Relaxed crystal structures

PbEuTi2O6 (Cmmm), relaxed in r2SCAN:
{"group": "Cmmm", "cell": {"a": 7.814, "b": 7.824, "c": 3.931}, "sites": [["Pb", "2a", 0, 0, 0], ["Eu", "2b", 0.5, 0, 0], ["Ti", "4f", 0.25, 0.25, 0.5], ["O", "4e", 0.25, 0.25, 0], ["O", "4h", 0.2339, 0, 0.5], ["O", "4j", 0, 0.2755, 0.5]]}

Pb2TiVO6 (I4mm), relaxed in r2SCAN:
{"group": "I4mm", "cell": {"a": 5.388, "c": 9.263}, "sites": [["Pb", "4b", 0, 0.5, 0], ["Ti", "2a", 0, 0, 0.2792], ["V", "2a", 0, 0, 0.7792], ["O", "2a", 0, 0, 0.0931], ["O", "2a", 0, 0, 0.6003], ["O", "8c", 0.2513, 0.2513, 0.3366]]}

Na2PbTiO4 (P4/nmm), relaxed in r2SCAN:
{"group": "P4/nmm", "origin": 2, "cell": {"a": 7.103, "c": 5.015}, "sites": [["Na", "4d", 0, 0, 0], ["Pb", "2c", 0.25, 0.25, 0.4957], ["Ti", "2b", 0.75, 0.25, 0.5], ["O", "8i", 0.25, 0.541, 0.2884]]}

Li2PbTiO4 (I-42m), relaxed in r2SCAN:
{"group": "I-42m", "cell": {"a": 5.314, "c": 7.002}, "sites": [["Ti", "2a", 0, 0, 0], ["Pb", "2b", 0, 0, 0.5], ["Li", "4d", 0, 0.5, 0.25], ["O", "8i", 0.1971, 0.1971, 0.1525]]}

PbBi2TiO6 (Cmc21), relaxed in r2SCAN:
{"group": "Cmc2_1", "cell": {"a": 9.046, "b": 11.94, "c": 5.994}, "sites": [["Pb", "4a", 0, 0.1101, 0.25], ["Bi", "8b", 0.3017, 0.098, 0.7036], ["Ti", "4a", 0, 0.6898, 0.1914], ["O", "8b", 0.1702, -0.0013, -0.0272], ["O", "4a", 0, 0.6916, 0.4923], ["O", "4a", 0, 0.5456, 0.0953], ["O", "8b", 0.3397, 0.2622, 0.076]]}

PbBi2TiO6 (P21), relaxed in r2SCAN:
{"group": "P2_1", "cell": {"a": 7.472, "b": 5.805, "c": 7.695, "beta": 102.54}, "sites": [["Bi", "2a", 0.1034, 0.2484, 0.8894], ["Bi", "2a", 0.3879, 0.75, 0.1871], ["Pb", "2a", 0.793, 0.7525, 0.5804], ["Ti", "2a", 0.709, 0.2149, 0.2952], ["O", "2a", 0.1828, 1.0029, 0.1162], ["O", "2a", 0.8538, 0.0409, 0.8166], ["O", "2a", 0.7635, 0.5218, 0.2784], ["O", "2a", 0.5647, 0.1523, 0.4439], ["O", "2a", 0.605, 0.0987, 0.0716], ["O", "2a", 0.9125, 0.0367, 0.3692]]}

PbGd2TiO6 (Cmc21), relaxed in r2SCAN:
{"group": "Cmc2_1", "cell": {"a": 8.949, "b": 12.26, "c": 5.644}, "sites": [["Pb", "4a", 0, 0.0987, 0.25], ["Gd", "8b", 0.2968, 0.1088, 0.7422], ["Ti", "4a", 0, 0.6815, 0.1977], ["O", "8b", 0.1693, -0.003, 0.9881], ["O", "4a", 0, 0.6663, 0.5208], ["O", "4a", 0, 0.561, 0.0115], ["O", "8b", 0.3339, 0.2474, 0.0835]]}

Na2PbTiO4 (C2), no spin, relaxed in r2SCAN:
{"group": "C2", "cell": {"a": 8.929, "b": 5.855, "c": 5.778, "beta": 126.04}, "sites": [["Na", "4c", 0.2459, 0, 0.2514], ["Pb", "2a", 0, 0.4666, 0], ["Ti", "2b", 0, 0.0301, 0.5], ["O", "4c", 0.0932, 0.2121, 0.8192], ["O", "4c", 0.1875, 0.8591, 0.5615]]}

Na2PbTiO4 (Pc), no spin, relaxed in r2SCAN:
{"group": "Pn", "cell": {"a": 7.181, "b": 6.925, "c": 5.166, "beta": 90.43}, "sites": [["Ti", "2a", 0, 0.8252, 0], ["Pb", "2a", 0.2156, 0.3426, 0.9601], ["Na", "2a", 0.4961, 0.875, 0.9679], ["Na", "2a", 0.7584, 0.3185, 0.9699], ["O", "2a", -0.019, 0.8063, 0.3544], ["O", "2a", 0.9927, 0.0815, 0.926], ["O", "2a", 0.22, 0.7178, 0.9206], ["O", "2a", 0.7916, 0.6856, 0.8889]]}

Na2PbTiO4 (Cm), relaxed in r2SCAN:
{"group": "Cm", "cell": {"a": 7.841, "b": 7.983, "c": 5.333, "beta": 131.88}, "sites": [["Na", "4b", 0, 0.2471, 0], ["Pb", "2a", 0.0489, 0, 0.53], ["Ti", "2a", 0.4694, 0, 0.4734], ["O", "2a", 0.1787, 0, 0.0481], ["O", "2a", 0.4133, 0, 0.7565], ["O", "4b", 0.1164, 0.3084, 0.5351]]}
